Relaxed structures from a DFT study of interstitial H in amorphous Ga-Zn oxide (Ga:Zn = 1:2)

They can include metastable forms and reference structures, such as a clean host or a free molecule. Learned potentials proposed many of the starting structures, and made any amorphous part.

A periodic cell (Ga24O84Zn48), relaxed in r2SCAN:
156
Lattice="12.67 0 0 0 12.67 0 0 0 12.67" pbc="T T T"
O 4.83 5.697 0.015
O 6.635 11.653 0.087
O 8.669 9.986 0.202
O 6.614 7.951 0.523
O 11.97 10.347 0.53
Zn 5.752 0.572 0.739
Zn 6.892 5.99 0.847
O 3.986 12.36 0.805
Zn 10.311 9.374 1.041
O 11.957 1.011 1.131
Zn 8.871 3.802 1.08
O 1.242 7.968 1.122
Zn 6.838 10.001 1.055
Ga 10.126 0.676 1.245
Zn 0.992 5.995 1.275
Ga 10.281 6.283 1.296
O 3.087 10.015 1.635
O 8.958 2.02 1.706
Zn 4.191 5.776 1.884
Zn 12.291 11.809 1.909
O 8.709 5.59 2.027
O 2.483 5.092 2.197
O 11.898 5.898 2.213
O 6.148 1.102 2.526
Ga 2.231 8.739 2.516
Zn 4.186 11.285 2.522
O 10.335 12.02 2.523
O 5.929 6.144 2.638
O 10.332 8.093 2.555
O 5.915 10.018 2.746
Zn 5.779 8.068 2.924
Ga 7.719 1.807 3.093
O 3.7 7.744 3.25
Zn 12.099 7.723 3.378
O 0.794 11.932 3.367
Zn 7.437 5.235 3.477
O 3.095 2.351 3.668
Ga 2.639 4.097 3.731
O 0.85 9.009 3.726
Zn 4.788 1.45 3.833
O 7.2 3.366 3.899
Zn 12.024 4.808 3.895
Zn 2.001 0.669 3.957
Zn 9.132 8.159 3.987
O 3.765 12.364 4.023
O 8.617 0.864 4.391
Zn 6.886 10.221 4.414
Ga 10.022 11.972 4.351
O 7.269 8.168 4.477
O 10.554 3.823 4.594
Ga 0.333 10.619 4.577
O 1.072 4.232 4.717
O 3.727 5.18 4.844
O 11.188 10.444 4.826
Ga 3.757 7.044 4.947
O 8.661 10.778 4.934
O 12.263 6.532 4.952
Zn 10.171 2.102 5.239
O 7.934 5.592 5.364
O 10.845 0.391 5.663
O 1.223 1.114 5.727
Zn 9.764 5.077 5.743
O 5.569 1.167 5.783
Zn 7.274 3.686 5.796
O 9.79 8.057 5.825
Zn 4.441 12.031 5.767
O 5.748 10.666 5.897
Zn 7.564 0.896 6.04
Zn 1.202 5.923 5.953
Ga 7.062 7.139 6.066
O 5.188 7.253 6.148
O 2.402 7.477 6.131
O 1.325 10.817 6.148
Zn 1.413 2.927 6.159
Ga 9.702 9.87 6.192
Zn 11.503 7.437 6.458
Zn 4.363 4.782 6.626
O 8.73 2.593 6.669
Ga 1.603 12.502 6.949
Zn 1.683 9.111 7.041
O 3.195 3.005 7.104
O 5.875 3.691 7.068
Ga 4.737 1.987 7.24
O 10.672 5.693 7.338
Ga 6.742 10.808 7.395
Zn 11.272 12.397 7.394
O 3.429 12.557 7.377
O 0.874 4.592 7.469
O 8.102 9.562 7.487
O 7.699 12.399 7.543
O 10.617 10.583 7.629
O 12.65 8.373 7.676
O 7.55 6.759 7.807
Zn 4.058 7.702 7.79
O 3.606 5.759 8.117
Ga 9.558 2.563 8.335
O 11.349 2.985 8.339
Ga 11.923 4.718 8.362
O 0.406 12.612 8.391
Zn 9.378 6.532 8.458
O 3.074 9.416 8.473
Zn 2.446 4.138 8.552
Ga 11.586 9.414 8.719
O 10.076 0.792 8.818
Zn 3.889 11.337 8.848
O 5.545 1.837 8.885
Zn 6.584 3.535 8.92
O 5.749 10.779 8.918
O 10.166 8.26 9.238
Ga 8.678 9.391 9.227
Ga 8.508 12.551 9.175
O 8.434 3.375 9.513
O 5.191 7.464 9.508
Zn 12.019 1.423 9.573
Ga 6.894 6.675 9.565
Ga 4.096 5.794 9.943
O 11.912 5.614 9.977
O 5.89 5.013 10.068
O 8.917 10.983 10.127
Zn 0.903 11.453 10.098
O 8.608 6.203 10.245
Zn 5.68 9.366 10.153
O 11.957 10.39 10.155
O 3.171 4.141 10.315
O 7.453 8.533 10.315
Zn 2.813 8.84 10.342
Ga 5.602 0.795 10.392
O 4.028 12.448 10.514
O 7.401 0.366 10.558
O 2.811 6.95 10.684
Zn 1.003 6.402 10.842
Zn 10.868 7.215 10.85
O 12.338 2.698 11.036
O 12.624 0.115 11.112
Zn 8.688 4.503 11.108
O 12.618 7.941 11.256
O 1.825 10.217 11.424
Zn 11.182 11.467 11.545
Zn 11.763 4.389 11.625
O 4.42 9.268 11.585
Zn 2.073 3.713 11.784
Zn 5.597 3.897 11.822
Ga 8.201 11.644 11.838
O 5.245 1.939 11.902
Zn 3.39 0.896 12.064
Zn 8.246 8.181 12.079
Ga 0.226 1.482 12.31
O 0.833 5.066 12.284
Zn 4.826 7.558 12.254
O 9.758 12.556 12.289
Ga 0.578 9.159 12.438
Zn 3.505 10.738 12.51
O 1.966 1.997 12.564
O 7.359 4.322 12.572
O 10.18 4.743 12.594
O 10.036 7.552 12.599

A periodic cell (Ga24HO84Zn48, charge +1), relaxed in r2SCAN:
157
Lattice="12.67 0 0 0 12.67 0 0 0 12.67" pbc="T T T"
O 8.685 9.903 0.053
O 6.758 11.666 0.115
Ga 0.453 8.995 0.177
Zn 3.553 10.605 0.166
O 6.675 7.936 0.349
O 11.809 10.228 0.64
Zn 5.845 0.581 0.702
O 4.084 12.323 0.843
Zn 7.163 6.154 0.9
Zn 8.831 3.781 1.048
Zn 6.912 9.934 0.99
O 11.978 0.923 1.119
Zn 10.172 9.232 1.065
Ga 10.123 0.677 1.177
Zn 1.038 5.951 1.287
Ga 10.327 6.194 1.287
Zn 4.362 5.698 1.517
O 1.18 7.923 1.516
O 8.943 2.005 1.639
Zn 12.111 11.726 1.931
O 3.057 10.1 1.984
O 8.748 5.559 2.053
O 2.66 5.322 2.172
O 11.937 5.75 2.186
O 6.174 1.099 2.514
O 5.92 6.189 2.517
O 10.21 12.043 2.497
O 10.387 7.952 2.57
Zn 4.456 11.3 2.585
O 5.991 9.966 2.689
Ga 2.226 8.794 2.857
Ga 7.738 1.834 3.063
Zn 5.657 8.037 3.199
O 0.682 11.452 3.284
Zn 12.145 7.498 3.395
Zn 7.401 5.264 3.477
Zn 12.029 4.47 3.675
O 3.72 8.037 3.707
Zn 4.909 1.649 3.839
Ga 2.769 4.561 3.794
O 7.185 3.394 3.859
O 3.86 12.546 3.941
Zn 1.99 12.621 3.86
Zn 9.2 8.059 4.006
O 0.81 8.753 4.093
O 3.677 3.042 4.151
Ga 9.914 12.008 4.323
O 8.616 0.919 4.381
O 1.079 3.998 4.437
Zn 6.893 10.25 4.38
O 10.508 3.787 4.531
O 7.335 8.208 4.484
Ga 0.096 10.395 4.675
O 10.958 10.357 4.75
O 12.048 6.296 5.027
O 8.535 10.945 5.047
Zn 10.183 2.093 5.224
O 1.269 0.981 5.322
O 8.138 5.644 5.302
O 2.964 5.673 5.315
Zn 2.224 2.572 5.431
Ga 3.659 7.44 5.42
O 10.87 0.37 5.583
Zn 10.08 5.305 5.595
Zn 7.479 3.759 5.745
O 5.618 1.193 5.793
Zn 1 5.466 5.803
O 5.376 6.848 5.823
O 5.68 10.707 5.805
Zn 4.447 12.154 5.766
O 9.793 8.055 5.873
Zn 7.585 0.855 6.042
Ga 7.193 7.121 6.055
Ga 9.578 9.881 6.173
O 0.963 10.941 6.217
Zn 11.569 7.505 6.491
Zn 4.68 5.206 6.615
O 8.734 2.554 6.663
O 2.703 8.123 6.778
Ga 1.474 12.644 6.813
O 5.949 3.816 6.929
O 3.153 2.796 7.118
Ga 4.893 2.204 7.164
O 3.257 12.511 7.246
O 10.641 5.823 7.417
Zn 1.648 9.573 7.364
O 8.001 9.554 7.427
Ga 6.616 10.806 7.356
Zn 11.127 12.415 7.35
O 10.549 10.579 7.6
O 7.613 12.38 7.57
O 0.949 5.187 7.745
O 7.476 6.718 7.848
O 0.008 8.393 7.771
Zn 2.156 6.876 8.12
O 0.258 0.255 8.246
O 11.403 3.175 8.248
O 3.691 5.623 8.172
Ga 9.608 2.689 8.28
Zn 2.551 4 8.434
Ga 11.914 4.927 8.427
Zn 9.299 6.575 8.531
O 10.064 0.904 8.749
Ga 11.513 9.44 8.722
O 5.678 1.976 8.819
Zn 6.713 3.656 8.808
O 5.469 10.712 8.764
Zn 3.777 11.669 8.915
O 2.233 10.38 9.09
Ga 8.496 12.648 9.146
Ga 8.617 9.467 9.161
Zn 12.078 1.667 9.329
O 10.114 8.312 9.309
O 8.559 3.604 9.442
Ga 6.799 6.694 9.603
Zn 0.832 11.611 9.672
O 5.908 4.952 9.992
Ga 4.061 5.783 10.024
O 5.131 7.372 10.023
O 8.897 11.054 10.042
O 11.8 5.591 10.14
O 2.431 7.134 10.06
Zn 5.493 9.412 10.093
O 11.992 10.466 10.089
O 7.323 8.673 10.178
O 2.976 4.249 10.292
Ga 5.689 1.016 10.387
O 8.505 6.371 10.378
O 4.123 0.045 10.494
Zn 2.559 9.04 10.482
O 7.453 0.472 10.568
Zn 0.936 6.333 10.915
Zn 10.893 7.257 10.909
O 12.302 2.424 11.051
Zn 8.746 4.611 11.117
O 12.626 7.88 11.528
O 0.515 12.336 11.466
O 4.237 9.305 11.592
Zn 11.345 11.396 11.619
Zn 11.813 4.188 11.654
Zn 5.671 3.974 11.771
Zn 8.273 8.118 11.824
Ga 8.274 11.631 11.786
Zn 2.184 3.66 11.863
H 1.253 11.026 11.881
O 5.33 2.044 11.957
O 1.719 10.138 12.05
Zn 3.455 0.867 12.118
Zn 5.014 7.58 12.061
O 9.868 12.504 12.225
Ga 0.36 1.282 12.322
O 0.857 4.981 12.319
O 4.516 5.675 12.29
O 7.369 4.475 12.58
O 10.218 4.65 12.593
O 9.996 7.465 12.629
O 2.029 1.982 12.665

A periodic cell (Ga24HO84Zn48, charge +1), relaxed in HSE06:
157
Lattice="12.67 0 0 0 12.67 0 0 0 12.67" pbc="T T T"
O 8.692 9.905 0.062
O 6.775 11.668 0.123
Ga 0.458 8.994 0.172
Zn 3.548 10.592 0.163
O 6.681 7.929 0.346
O 11.818 10.22 0.65
Zn 5.852 0.578 0.704
O 4.093 12.31 0.833
Zn 7.156 6.143 0.903
Zn 8.835 3.777 1.032
Zn 6.919 9.937 0.997
O 11.982 0.932 1.115
Zn 10.18 9.222 1.066
Ga 10.131 0.685 1.185
Zn 1.034 5.948 1.29
Ga 10.32 6.188 1.283
Zn 4.36 5.681 1.533
O 1.199 7.919 1.493
O 8.953 2.008 1.65
Zn 12.118 11.735 1.934
O 8.748 5.551 2.045
O 3.067 10.078 1.978
O 2.654 5.299 2.172
O 11.929 5.752 2.183
O 6.177 1.119 2.508
O 5.921 6.186 2.519
O 10.226 12.061 2.507
O 10.367 7.949 2.579
Zn 4.444 11.293 2.583
O 5.996 9.962 2.695
Ga 2.223 8.783 2.845
Ga 7.741 1.833 3.066
Zn 5.65 8.035 3.204
O 0.698 11.456 3.277
Zn 12.12 7.495 3.406
Zn 7.41 5.255 3.472
Zn 12.021 4.459 3.664
O 3.708 8.024 3.704
Zn 4.902 1.636 3.838
Ga 2.748 4.537 3.787
O 7.194 3.391 3.86
O 3.854 12.536 3.942
Zn 1.981 12.648 3.866
Zn 9.192 8.076 4.027
O 3.652 3.02 4.132
O 0.8 8.758 4.064
Ga 9.924 12.008 4.327
O 8.606 0.911 4.383
O 1.066 3.987 4.437
Zn 6.89 10.243 4.395
O 10.51 3.789 4.537
O 7.322 8.202 4.499
Ga 0.111 10.402 4.663
O 10.978 10.373 4.76
O 12.046 6.297 5.033
O 8.555 10.924 5.028
Zn 10.162 2.095 5.22
O 1.268 0.982 5.34
O 8.137 5.646 5.302
O 2.953 5.655 5.299
Zn 2.222 2.572 5.444
Ga 3.643 7.419 5.409
O 10.863 0.378 5.582
Zn 10.085 5.31 5.595
Zn 7.476 3.761 5.744
O 5.613 1.198 5.797
Zn 0.991 5.451 5.799
O 5.355 6.83 5.817
O 5.693 10.722 5.818
Zn 4.446 12.157 5.767
O 9.81 8.076 5.878
Zn 7.579 0.855 6.049
Ga 7.165 7.101 6.046
Ga 9.589 9.894 6.182
O 0.987 10.938 6.201
Zn 11.574 7.508 6.498
Zn 4.659 5.186 6.602
O 8.73 2.558 6.666
O 2.679 8.102 6.757
Ga 1.477 12.634 6.819
O 5.947 3.814 6.927
O 3.164 2.806 7.121
Ga 4.897 2.205 7.168
O 3.255 12.513 7.247
Zn 11.127 12.427 7.349
O 10.64 5.827 7.421
Zn 1.648 9.567 7.361
O 8.016 9.581 7.441
Ga 6.622 10.812 7.368
O 10.558 10.591 7.602
O 7.613 12.386 7.582
O 0.941 5.181 7.744
O 7.467 6.743 7.838
O -0.001 8.412 7.777
Zn 2.166 6.867 8.12
O 0.262 0.255 8.246
O 3.692 5.616 8.169
Ga 9.601 2.69 8.28
O 11.391 3.183 8.256
Zn 2.549 4.001 8.443
Ga 11.908 4.93 8.427
Zn 9.292 6.607 8.511
Ga 11.508 9.453 8.726
O 10.056 0.91 8.751
O 5.679 1.976 8.819
Zn 6.709 3.654 8.808
O 5.465 10.7 8.758
Zn 3.782 11.669 8.914
O 2.23 10.382 9.086
Ga 8.617 9.477 9.171
Ga 8.493 12.652 9.155
Zn 12.065 1.67 9.328
O 10.113 8.327 9.314
O 8.554 3.594 9.441
Ga 6.803 6.694 9.596
Zn 0.826 11.61 9.678
O 5.911 4.957 9.987
Ga 4.071 5.78 10.011
O 5.139 7.363 10.021
O 11.804 5.591 10.136
O 2.436 7.132 10.056
Zn 5.503 9.406 10.091
O 11.98 10.478 10.089
O 8.888 11.061 10.05
O 7.329 8.671 10.177
O 2.991 4.251 10.298
Ga 5.69 1.022 10.388
O 8.507 6.374 10.36
O 4.125 0.06 10.483
Zn 2.563 9.041 10.476
O 7.449 0.474 10.57
Zn 0.933 6.343 10.912
Zn 10.895 7.256 10.91
O 12.308 2.42 11.052
Zn 8.74 4.618 11.107
O 12.625 7.888 11.524
O 0.519 12.336 11.477
Zn 11.819 4.189 11.65
O 4.237 9.299 11.582
Zn 11.357 11.398 11.638
Zn 5.672 3.979 11.774
Zn 8.272 8.13 11.83
Ga 8.285 11.633 11.797
Zn 2.186 3.672 11.868
H 1.253 11.024 11.883
O 5.333 2.043 11.956
O 1.713 10.14 12.044
Zn 3.47 0.871 12.123
Zn 5.023 7.575 12.053
O 9.871 12.507 12.24
Ga 0.367 1.283 12.32
O 0.859 4.989 12.314
O 4.533 5.672 12.311
O 7.374 4.471 12.571
O 10.221 4.649 12.587
O 9.996 7.458 12.63
O 2.033 1.984 12.652

A periodic cell (Ga24HO84Zn48, charge +1), relaxed in r2SCAN:
157
Lattice="12.67 0 0 0 12.67 0 0 0 12.67" pbc="T T T"
O 7.383 4.393 0.028
Ga 0.502 9.081 0.108
O 8.642 9.917 0.138
O 6.654 7.882 0.243
Zn 3.261 10.552 0.264
O 11.777 10.265 0.559
Zn 5.844 0.282 0.741
Zn 7.101 6.127 0.878
O 4.061 12.198 0.901
Zn 6.853 9.778 0.966
O 11.982 0.872 1.09
Zn 8.936 3.822 1.13
Zn 10.187 9.283 1.083
Ga 10.127 0.652 1.216
Zn 0.993 6.082 1.241
Ga 10.289 6.294 1.275
Zn 4.277 5.772 1.378
O 1.032 8.029 1.624
O 8.996 2.024 1.677
Zn 12.129 11.67 1.907
O 8.715 5.631 2.058
O 3.024 10.042 2.094
O 2.627 5.491 2.197
O 11.878 5.787 2.155
O 6.219 1.015 2.457
O 5.852 6.156 2.456
O 10.232 12.013 2.517
O 10.345 7.997 2.568
Zn 4.438 11.213 2.643
O 6.007 9.933 2.683
Ga 2.183 8.738 2.948
Ga 7.75 1.8 3.059
Zn 5.628 7.99 3.18
O 0.686 11.429 3.278
Zn 7.34 5.221 3.446
Zn 12.132 7.526 3.372
Zn 12.006 4.484 3.614
Ga 2.747 4.608 3.75
O 3.728 8.009 3.739
Zn 4.923 1.662 3.787
O 7.136 3.347 3.838
O 3.877 12.547 3.921
Zn 1.994 12.597 3.877
Zn 9.171 8.042 4.03
O 3.693 3.089 4.078
O 0.819 8.704 4.24
Ga 9.933 11.991 4.341
O 8.612 0.889 4.388
O 1.065 4.005 4.357
Zn 6.893 10.193 4.411
O 10.492 3.764 4.474
O 7.276 8.145 4.483
Ga 0.145 10.399 4.708
O 11.013 10.378 4.816
O 11.97 6.277 4.986
O 8.565 10.876 5.009
Zn 10.194 2.091 5.222
O 1.332 0.999 5.327
O 8.124 5.577 5.278
O 2.884 5.682 5.34
Zn 2.225 2.626 5.394
Ga 3.711 7.369 5.428
O 10.879 0.373 5.579
Zn 10.079 5.268 5.575
O 5.638 1.186 5.737
Zn 7.458 3.699 5.741
Zn 4.507 12.152 5.718
Zn 0.924 5.452 5.777
O 5.354 6.597 5.82
O 5.705 10.686 5.849
O 9.798 8.059 5.873
Ga 7.136 7.008 6.006
Zn 7.595 0.863 6.063
O 1.195 10.947 6.134
Ga 9.614 9.88 6.193
Zn 11.556 7.449 6.493
Zn 4.532 4.921 6.563
O 8.765 2.54 6.673
Ga 1.539 12.663 6.829
O 3.179 8.337 6.863
O 3.235 3.051 7.019
O 5.977 3.687 6.964
O 3.382 0.089 7.226
Ga 4.809 2.072 7.156
Zn 1.705 9.482 7.273
Zn 11.205 12.458 7.347
O 10.582 5.765 7.429
Ga 6.635 10.794 7.41
O 8.062 9.604 7.47
O 0.817 5.025 7.617
O 10.581 10.61 7.624
O 7.633 12.376 7.587
O 0.032 8.42 7.691
O 7.468 6.85 7.816
O 0.299 0.209 8.197
Ga 9.597 2.675 8.322
Zn 2.411 4.256 8.344
O 3.94 5.496 8.327
O 11.377 3.109 8.409
Ga 11.881 4.864 8.44
Zn 3.715 7.399 8.399
Zn 9.268 6.521 8.572
Ga 11.536 9.427 8.681
Zn 3.801 11.633 8.749
O 10.079 0.887 8.768
O 5.59 1.818 8.805
Zn 6.647 3.564 8.808
O 5.503 10.688 8.823
H 1.329 7.736 9.025
O 2.217 10.488 8.954
Ga 8.566 12.601 9.138
Ga 8.69 9.495 9.184
O 10.132 8.272 9.303
Zn 12.067 1.556 9.508
O 8.501 3.598 9.454
Ga 6.791 7.204 9.494
O 2.083 7.561 9.63
Zn 0.803 11.519 9.768
O 5.027 7.189 9.915
O 11.852 5.666 10.099
O 9.066 11.048 10.089
O 7.286 8.886 10.224
O 12.051 10.22 10.184
Ga 5.703 0.849 10.328
O 5.787 4.369 10.309
O 2.54 4.572 10.297
Ga 4.273 5.362 10.275
O 8.28 6.435 10.358
O 7.472 0.369 10.546
Zn 2.516 9.306 10.505
O 4.247 12.384 10.535
Zn 5.57 10.543 10.743
Zn 1.151 6.184 10.838
O 12.547 0.074 10.934
Zn 11.105 7.361 10.912
O 12.48 2.704 11.107
Zn 8.613 4.676 11.1
Zn 11.226 11.36 11.521
O 4.21 9.433 11.568
Zn 1.841 3.481 11.696
Zn 11.76 4.383 11.693
O 0.153 7.687 11.682
Zn 8.304 8.099 11.8
Ga 8.274 11.547 11.784
Zn 5.988 3.422 11.941
Zn 4.972 7.731 11.896
O 5.351 1.68 12.005
O 1.637 10.253 11.957
Zn 3.47 0.651 12.104
O 4.285 5.939 12.177
Ga 0.245 1.294 12.254
O 9.768 12.496 12.288
O 0.845 4.982 12.396
O 6.514 11.337 12.386
O 2.018 1.764 12.464
O 10.118 4.761 12.551
O 10.043 7.545 12.565

A periodic cell (Ga24HO84Zn48, charge +1), relaxed in HSE06:
157
Lattice="12.67 0 0 0 12.67 0 0 0 12.67" pbc="T T T"
O 7.382 4.393 0.017
Ga 0.502 9.074 0.115
O 8.648 9.915 0.141
O 6.663 7.88 0.235
Zn 3.263 10.531 0.273
O 11.781 10.258 0.571
Zn 5.847 0.286 0.739
Zn 7.1 6.125 0.88
O 4.068 12.185 0.895
Zn 6.857 9.776 0.964
O 11.981 0.878 1.084
Zn 8.931 3.815 1.111
Zn 10.192 9.269 1.08
Ga 10.13 0.657 1.218
Zn 0.991 6.067 1.254
Ga 10.283 6.285 1.277
Zn 4.272 5.765 1.375
O 1.042 8.018 1.617
O 8.998 2.023 1.683
Zn 12.13 11.68 1.913
O 8.712 5.621 2.05
O 3.039 10.018 2.098
O 2.629 5.458 2.19
O 11.87 5.781 2.157
O 5.851 6.157 2.448
O 6.224 1.023 2.454
O 10.242 12.031 2.525
O 10.334 7.989 2.573
Zn 4.433 11.206 2.643
O 6.015 9.929 2.686
Ga 2.179 8.729 2.945
Ga 7.752 1.798 3.062
Zn 5.62 7.989 3.181
O 0.699 11.43 3.271
Zn 7.343 5.216 3.44
Zn 12.119 7.52 3.376
Zn 12.005 4.471 3.612
Ga 2.74 4.59 3.746
O 3.717 7.992 3.739
Zn 4.917 1.648 3.783
O 7.145 3.345 3.838
O 3.872 12.537 3.923
Zn 1.987 12.619 3.875
Zn 9.169 8.062 4.043
O 3.678 3.071 4.063
O 0.81 8.71 4.221
Ga 9.938 11.991 4.343
O 8.603 0.882 4.39
O 1.063 3.995 4.354
Zn 6.889 10.188 4.425
O 10.499 3.764 4.485
O 7.269 8.141 4.489
Ga 0.154 10.405 4.699
O 11.028 10.393 4.822
O 11.978 6.276 4.992
O 8.582 10.854 4.987
Zn 10.176 2.09 5.222
O 1.333 0.999 5.336
O 8.123 5.581 5.275
O 2.881 5.669 5.327
Zn 2.228 2.623 5.401
Ga 3.703 7.353 5.424
O 10.87 0.376 5.579
Zn 10.085 5.273 5.572
O 5.633 1.192 5.741
Zn 7.458 3.705 5.739
Zn 4.504 12.157 5.721
Zn 0.925 5.433 5.776
O 5.346 6.59 5.818
O 9.816 8.075 5.873
O 5.716 10.702 5.863
Ga 7.123 7 5.997
Zn 7.59 0.861 6.07
O 1.195 10.944 6.13
Ga 9.624 9.89 6.195
Zn 11.565 7.451 6.496
Zn 4.53 4.922 6.575
O 8.759 2.542 6.677
Ga 1.538 12.654 6.827
O 3.175 8.323 6.854
O 3.242 3.046 7.024
O 5.98 3.69 6.967
O 3.37 0.075 7.224
Ga 4.819 2.085 7.156
Zn 1.712 9.484 7.274
Zn 11.197 12.464 7.346
O 10.586 5.767 7.428
Ga 6.638 10.8 7.424
O 8.071 9.623 7.472
O 0.807 4.994 7.613
O 10.587 10.61 7.625
O 7.639 12.376 7.594
O 0.034 8.427 7.7
O 7.469 6.875 7.8
O 0.297 0.216 8.189
Ga 9.588 2.669 8.325
O 3.928 5.497 8.329
O 11.359 3.113 8.421
Zn 2.409 4.252 8.351
Ga 11.875 4.861 8.439
Zn 3.707 7.397 8.401
Zn 9.27 6.551 8.549
Ga 11.538 9.432 8.683
O 10.07 0.888 8.771
O 5.59 1.807 8.801
Zn 6.645 3.549 8.814
O 5.511 10.704 8.835
Zn 3.803 11.638 8.753
H 1.331 7.749 9.025
O 2.217 10.497 8.955
Ga 8.561 12.604 9.147
Ga 8.697 9.503 9.181
O 10.137 8.284 9.304
Zn 12.058 1.56 9.516
O 8.493 3.573 9.462
Ga 6.805 7.209 9.482
O 2.08 7.576 9.628
Zn 0.787 11.537 9.741
O 5.045 7.176 9.902
O 11.851 5.664 10.093
O 9.055 11.052 10.09
O 7.307 8.875 10.213
O 12.048 10.241 10.173
Ga 5.705 0.858 10.332
O 5.763 4.347 10.302
O 2.544 4.577 10.3
Ga 4.273 5.364 10.273
O 8.286 6.427 10.334
O 7.468 0.37 10.55
Zn 2.498 9.322 10.511
O 4.251 12.398 10.539
Zn 1.143 6.194 10.833
Zn 5.538 10.584 10.761
O 12.556 0.085 10.94
Zn 11.103 7.354 10.917
O 12.485 2.706 11.114
Zn 8.61 4.678 11.092
Zn 11.252 11.367 11.54
O 4.206 9.427 11.562
Zn 1.832 3.494 11.699
Zn 11.762 4.385 11.689
O 0.149 7.703 11.669
Zn 8.306 8.107 11.795
Ga 8.284 11.539 11.788
Zn 5.976 3.434 11.943
Zn 4.991 7.731 11.874
O 5.354 1.684 12.008
O 1.634 10.247 11.977
Zn 3.48 0.666 12.123
O 4.305 5.939 12.175
Ga 0.253 1.3 12.256
O 9.768 12.491 12.3
O 0.84 4.996 12.391
O 6.529 11.342 12.391
O 2.019 1.774 12.466
O 10.12 4.756 12.548
O 10.038 7.533 12.569

A periodic cell (Ga24HO84Zn48, charge +1), relaxed in r2SCAN:
157
Lattice="12.67 0 0 0 12.67 0 0 0 12.67" pbc="T T T"
O 2.011 2.044 0.011
Ga 0.506 9.064 0.051
O 8.697 9.934 0.071
Zn 3.466 10.624 0.137
O 6.741 11.656 0.127
O 6.726 7.926 0.381
O 11.835 10.296 0.543
Zn 5.822 0.563 0.707
O 4.051 12.329 0.836
Zn 7.156 6.129 0.914
Zn 6.898 9.93 0.999
O 11.955 0.935 1.11
Zn 8.84 3.797 1.062
Zn 10.217 9.269 1.052
Ga 10.095 0.693 1.187
Zn 1.027 5.989 1.286
Ga 10.31 6.224 1.304
O 1.139 7.962 1.432
Zn 4.335 5.684 1.54
O 8.932 2.023 1.662
Zn 12.121 11.74 1.926
O 2.999 10.116 1.965
O 8.741 5.569 2.076
O 2.625 5.31 2.178
O 11.928 5.762 2.187
O 6.143 1.118 2.505
O 5.903 6.178 2.523
O 10.203 12.025 2.468
O 10.377 7.976 2.564
Zn 4.413 11.286 2.566
O 5.955 9.956 2.69
Ga 2.187 8.787 2.811
Ga 7.702 1.847 3.065
Zn 5.635 8.027 3.189
O 0.659 11.443 3.297
Zn 12.12 7.485 3.397
Zn 7.385 5.265 3.493
Zn 12.018 4.466 3.669
O 3.682 8.017 3.669
Zn 4.874 1.614 3.845
Ga 2.732 4.519 3.789
O 7.169 3.399 3.88
O 3.839 12.514 3.95
Zn 1.965 12.595 3.92
Zn 9.187 8.07 4.003
O 3.636 3.001 4.15
O 0.789 8.731 4.064
Ga 9.886 11.991 4.29
O 8.577 0.903 4.365
O 1.051 3.958 4.447
Zn 6.854 10.239 4.382
O 10.479 3.788 4.497
O 7.324 8.202 4.487
O 10.943 10.345 4.731
Ga 0.085 10.369 4.681
O 12.055 6.265 5.021
O 8.518 10.919 5.018
Zn 10.152 2.094 5.187
O 2.95 5.642 5.303
O 8.13 5.64 5.314
O 1.247 0.934 5.384
Ga 3.633 7.415 5.383
O 10.849 0.371 5.511
Zn 2.199 2.525 5.452
Zn 10.071 5.29 5.59
O 5.596 1.17 5.797
Zn 7.494 3.752 5.764
Zn 0.994 5.417 5.819
O 5.356 6.823 5.789
O 5.654 10.691 5.82
Zn 4.406 12.134 5.782
O 9.813 8.046 5.869
Zn 7.57 0.86 6.037
Ga 7.166 7.109 6.049
Ga 9.574 9.874 6.152
O 0.973 10.881 6.22
Zn 11.587 7.471 6.475
Zn 4.667 5.176 6.584
O 8.754 2.547 6.671
O 2.705 8.095 6.765
O 5.954 3.802 6.935
Ga 1.403 12.589 6.891
O 3.157 2.789 7.115
Ga 4.893 2.197 7.164
Ga 6.618 10.805 7.35
O 3.211 12.465 7.261
Zn 11.07 12.48 7.292
O 10.655 5.795 7.408
Zn 1.703 9.57 7.403
O 8.007 9.56 7.421
O 10.555 10.59 7.565
O 7.613 12.376 7.553
O 0.959 5.156 7.763
O 7.477 6.739 7.844
O 0.04 8.359 7.758
Zn 2.189 6.836 8.104
O 0.128 0.196 8.224
O 3.718 5.587 8.168
Ga 9.637 2.666 8.301
O 11.43 3.13 8.305
Ga 11.917 4.885 8.436
Zn 2.571 3.969 8.461
Zn 9.31 6.573 8.494
Ga 11.522 9.412 8.623
O 10.03 0.878 8.761
O 5.666 1.96 8.824
Zn 6.718 3.635 8.816
O 5.522 10.736 8.8
Zn 3.806 11.651 8.899
O 2.356 10.265 9.138
Ga 8.46 12.649 9.147
Ga 8.626 9.486 9.152
O 10.136 8.354 9.286
H 12.06 11.504 9.324
Zn 12.164 1.581 9.427
O 8.562 3.582 9.447
Ga 6.825 6.701 9.609
O 12.006 10.69 9.878
O 5.951 4.955 10.002
Ga 4.097 5.752 10.019
O 5.15 7.368 10.039
O 8.916 11.062 10.049
O 11.775 5.635 10.114
O 2.469 7.038 10.06
Zn 5.561 9.449 10.144
O 7.364 8.665 10.19
O 3.086 4.166 10.305
Ga 5.638 0.998 10.389
O 8.559 6.372 10.351
Zn 1.331 11.283 10.415
O 4.05 0.046 10.503
Zn 2.769 8.883 10.529
O 7.396 0.433 10.565
Zn 0.86 6.449 10.877
Zn 10.823 7.249 10.889
O 12.328 2.574 11.059
Zn 8.727 4.605 11.11
O 0.284 12.622 11.226
O 12.55 8.05 11.344
Zn 11.789 4.292 11.656
O 4.381 9.313 11.67
Zn 11.36 11.539 11.668
Zn 2.139 3.727 11.84
Zn 5.662 3.96 11.782
Ga 8.252 11.637 11.791
Zn 8.294 8.154 11.855
O 1.807 10.05 11.883
O 5.308 2.03 11.96
Zn 5.072 7.549 12.087
Zn 3.442 0.925 12.15
O 9.815 12.567 12.218
Ga 0.324 1.409 12.337
O 0.854 5.089 12.282
O 4.547 5.664 12.319
O 7.372 4.461 12.582
O 10.198 4.696 12.61
O 10.016 7.496 12.638
